Relaxed point defects in CaCrO4 (I41/amd)

Each is one defect in a periodic cell, named by the atoms that it adds and removes. Nearby atoms may have rearranged, and its site needn't be the most stable one. Unless it was free, the lattice is the bulk crystal's, which may come from another functional.

One O vacancy (Ca12Cr12O47), relaxed in r2SCAN+rVV10:
71
Lattice="-7.1894 7.1894 0 3.5947 -3.5947 -9.3565 -17.9734 3.5947 3.1188" pbc="T T T"
Cr -0.004 -1.837 -8.581
Ca -3.603 1.711 -8.566
O -3.584 -0.537 -8.023
O -7.177 -0.499 -7.579
O 0.009 -0.527 -7.599
O -7.238 4.063 -7.573
Ca -7.206 1.782 -7.015
Cr -10.786 5.352 -7.022
O -12.107 1.709 -6.459
O -9.504 1.781 -6.482
O -4.894 1.815 -6.481
O -2.308 1.824 -6.481
O -9.492 5.345 -6.019
O -19.283 5.365 -6.022
O -16.68 5.364 -6.027
O -12.087 5.365 -6.032
Cr -10.797 1.759 -5.474
Cr -3.601 1.791 -5.469
Ca -14.385 5.329 -5.473
Ca -7.193 5.368 -5.445
O -14.394 3.014 -5.052
O -7.19 0.47 -4.902
O -7.198 3.073 -4.891
O -10.75 0.466 -4.473
O -3.596 0.468 -4.507
O -10.809 3.067 -4.486
O -3.606 3.054 -4.433
Cr -7.192 1.767 -3.902
Ca -17.972 5.364 -3.917
Ca -10.789 5.361 -3.905
Cr -14.395 1.951 -3.795
O -13.082 5.347 -3.348
O -15.68 5.352 -3.343
O -8.493 5.439 -3.298
O -5.9 5.436 -3.276
O -15.73 1.7 -2.877
O -13.047 1.684 -2.907
O -8.488 1.765 -2.903
O -5.891 1.768 -2.904
Ca -10.791 1.782 -2.359
Ca -3.601 1.759 -2.341
Cr -14.379 5.353 -2.347
Cr -7.202 5.42 -2.29
O -17.994 4.077 -1.81
O -10.765 4.075 -1.786
O -17.971 6.676 -1.8
O -10.806 6.666 -1.791
O -14.377 6.658 -1.355
O -14.381 4.061 -1.34
O -7.207 4.088 -1.335
O -7.204 6.689 -1.231
Ca -7.186 1.767 -0.793
Cr -17.981 5.374 -0.812
Cr -10.785 5.372 -0.788
Ca -21.574 8.942 -0.78
O -2.29 1.704 -0.212
O -12.085 1.827 -0.231
O -9.481 1.817 -0.245
O -4.892 1.777 -0.233
O -19.28 5.379 0.189
O -16.682 5.362 0.188
O -12.087 5.355 0.204
O -9.487 5.395 0.216
Cr -10.78 1.817 0.754
Ca -14.384 5.352 0.767
O -14.381 3.06 1.337
O -14.394 7.649 1.336
O -21.569 7.651 1.343
O -17.971 7.691 1.725
Ca -17.983 5.439 2.259
Cr -21.575 8.954 2.336
